Relaxed surfaces of MnIr4Ga (P-6m2)

Miller indices refer to the conventional cell with roughly a = 2.7 Å, c = 12.9 Å. A slab's termination, or an adsorbate's site, needn't be the most stable one. Unless it was free, the lattice is the bulk crystal's, which may come from another functional.

A (0001) slab (4 Ga, 16 Ir and 4 Mn atoms), relaxed in r2SCAN with the first 8 atoms held:
24
Lattice="4.7865 0 0 0 5.5157 0 0 0 24.809" pbc="T T F"
Ir 0.798 1.384 11.207
Ir 3.192 2.752 11.207
Ir 0.798 4.142 11.207
Ir 3.192 5.51 11.207
Ir 1.586 0.013 13.498
Ir 3.979 1.366 13.498
Ir 1.586 2.771 13.498
Ir 3.979 4.124 13.498
Ir 0.812 1.38 7.219
Ir 3.205 2.757 7.219
Ir 0.812 4.137 7.219
Ir 3.205 5.515 7.219
Ga 0.009 0.004 9.17
Ga 2.402 1.375 9.17
Ga 0.009 2.761 9.17
Ga 2.402 4.133 9.17
Mn 2.45 1.45 15.584
Mn 0.057 2.687 15.584
Mn 2.45 4.208 15.584
Mn 0.057 5.445 15.584
Ir 1.594 0.016 17.596
Ir 3.987 1.363 17.596
Ir 1.594 2.773 17.596
Ir 3.987 4.121 17.596

A (0001) slab (4 Ga, 16 Ir and 4 Mn atoms), relaxed in r2SCAN:
24
Lattice="4.7865 0 0 0 5.5157 0 0 0 27.0999" pbc="T T F"
Ga 2.407 1.377 7.235
Ga 0.014 2.758 7.235
Ir 0.795 1.349 9.248
Ir 3.188 2.787 9.249
Ir 0.771 4.156 9.204
Ir 3.164 5.496 9.204
Ir 3.977 1.364 11.441
Ir 1.584 2.773 11.441
Ir 4.003 4.14 11.482
Ir 1.609 5.512 11.482
Mn 2.408 1.435 13.533
Mn 0.014 2.702 13.534
Mn 2.407 4.193 13.566
Mn 0.014 5.46 13.566
Ir 4.003 1.382 15.618
Ir 1.61 2.755 15.618
Ir 1.584 0.015 15.658
Ir 3.977 4.122 15.659
Ir 3.188 0.03 17.851
Ir 0.771 1.399 17.896
Ir 3.164 2.739 17.896
Ir 0.795 4.107 17.851
Ga 0.014 0.002 19.865
Ga 2.407 4.136 19.865

A (10-10) slab (12 Ga, 48 Ir and 12 Mn atoms), relaxed in r2SCAN with the first 28 atoms held:
72
Lattice="5.5157 0 0 0 12.7799 0 0 0 28.6994" pbc="T T F"
Ga 0.005 6.39 11.947
Ga 2.762 6.39 11.947
Mn 2.698 0 11.966
Mn 5.456 0 11.966
Ir 1.384 4.366 12.746
Ir 4.142 4.366 12.746
Ir 1.384 8.414 12.746
Ir 4.142 8.414 12.746
Ir 0.013 2.075 13.533
Ir 2.771 2.075 13.533
Ir 0.013 10.704 13.533
Ir 2.771 10.704 13.533
Ga 1.374 6.39 14.34
Ga 4.132 6.39 14.34
Mn 1.439 0 14.36
Mn 4.197 0 14.36
Ir 2.752 4.366 15.139
Ir 5.51 4.366 15.139
Ir 2.752 8.414 15.139
Ir 5.51 8.414 15.139
Ir 1.366 2.075 15.926
Ir 4.124 2.075 15.926
Ir 1.366 10.704 15.926
Ir 4.124 10.704 15.926
Ga 0.005 6.39 16.733
Ga 2.762 6.39 16.733
Mn 2.698 0 16.753
Mn 5.456 0 16.753
Ga 2.755 6.39 7.038
Ga 5.513 6.39 7.038
Ir 1.38 4.375 7.993
Ir 4.138 4.375 7.993
Ir 1.38 8.405 7.993
Ir 4.138 8.405 7.993
Ir 2.751 2.218 8.888
Ir 5.509 2.218 8.888
Ir 2.751 10.562 8.888
Ir 5.509 10.562 8.888
Mn 1.414 0 9.242
Mn 4.172 0 9.242
Ga 1.375 6.39 9.511
Ga 4.133 6.39 9.511
Ir 2.756 4.422 10.388
Ir 5.514 4.422 10.388
Ir 2.756 8.357 10.388
Ir 5.514 8.357 10.388
Ir 1.363 2.048 11.159
Ir 4.121 2.048 11.159
Ir 1.363 10.732 11.159
Ir 4.121 10.732 11.159
Ir 1.382 4.382 17.522
Ir 4.14 4.382 17.522
Ir 1.382 8.398 17.522
Ir 4.14 8.398 17.522
Ir 0.014 2.043 18.231
Ir 2.772 2.043 18.231
Ir 0.014 10.736 18.231
Ir 2.772 10.736 18.231
Mn 1.454 0 19.103
Mn 4.212 0 19.103
Ir 0 4.272 19.842
Ir 2.758 4.272 19.842
Ir 0 8.507 19.842
Ir 2.758 8.507 19.842
Ga 1.378 6.39 19.909
Ga 4.136 6.39 19.909
Ir 1.368 2.102 20.538
Ir 4.126 2.102 20.538
Ir 1.368 10.678 20.538
Ir 4.126 10.678 20.538
Mn 2.748 0 21.477
Mn 5.506 0 21.477

A (10-12) slab (12 Ga, 48 Ir and 12 Mn atoms), relaxed in r2SCAN with the first 24 atoms held:
72
Lattice="5.5157 0 0 0 13.6468 0 0 0 27.0482" pbc="T T F"
Ir 0.013 9.468 11.642
Ir 2.771 9.468 11.642
Ir 2.752 6.76 12.343
Ir 5.51 6.76 12.343
Ga 0.005 4.305 13.126
Ga 2.762 4.305 13.126
Mn 1.439 11.122 13.145
Mn 4.197 11.122 13.145
Ir 0.013 13.355 13.098
Ir 2.771 13.355 13.098
Ir 1.384 2.13 13.165
Ir 4.142 2.13 13.165
Ir 1.366 8.629 13.884
Ir 4.124 8.629 13.884
Ir 1.384 5.92 14.584
Ir 4.142 5.92 14.584
Ir 1.366 12.516 15.34
Ir 4.124 12.516 15.34
Ir 2.752 1.291 15.406
Ir 5.51 1.291 15.406
Ga 1.374 3.466 15.367
Ga 4.132 3.466 15.367
Mn 2.698 10.282 15.386
Mn 5.456 10.282 15.386
Ir 0.014 10.944 7.344
Ir 2.772 10.944 7.344
Ga 0.011 5.841 8.024
Ga 2.769 5.841 8.024
Ir 0.005 8.325 8.033
Ir 2.763 8.325 8.033
Mn 1.428 12.888 8.317
Mn 4.185 12.888 8.317
Ir 1.389 3.738 8.653
Ir 4.147 3.738 8.653
Ir 2.756 1.439 8.794
Ir 5.514 1.439 8.794
Ir 1.381 10.235 9.441
Ir 4.139 10.235 9.441
Ir 1.387 7.593 10.149
Ir 4.144 7.593 10.149
Ga 1.375 5.187 10.715
Ga 4.133 5.187 10.715
Mn 2.733 11.986 10.836
Mn 5.49 11.986 10.836
Ir 1.374 0.534 10.87
Ir 4.132 0.534 10.87
Ir 0.002 3.042 10.969
Ir 2.76 3.042 10.969
Ir 0.009 7.787 16.104
Ir 2.766 7.787 16.104
Ir 0 5.096 16.894
Ir 2.758 5.096 16.894
Ir 0.007 11.671 17.514
Ir 2.765 11.671 17.514
Ir 1.382 0.444 17.63
Ir 4.139 0.444 17.63
Mn 1.452 9.44 17.601
Mn 4.21 9.44 17.601
Ga 0.002 2.564 17.719
Ga 2.76 2.564 17.719
Ir 1.364 6.94 18.29
Ir 4.121 6.94 18.29
Ir 1.379 4.138 19.028
Ir 4.137 4.138 19.028
Ir 1.367 10.984 19.682
Ir 4.124 10.984 19.682
Mn 2.757 8.652 19.826
Mn 5.515 8.652 19.826
Ir 0 13.262 19.799
Ir 2.757 13.262 19.799
Ga 1.38 1.799 20.128
Ga 4.137 1.799 20.128
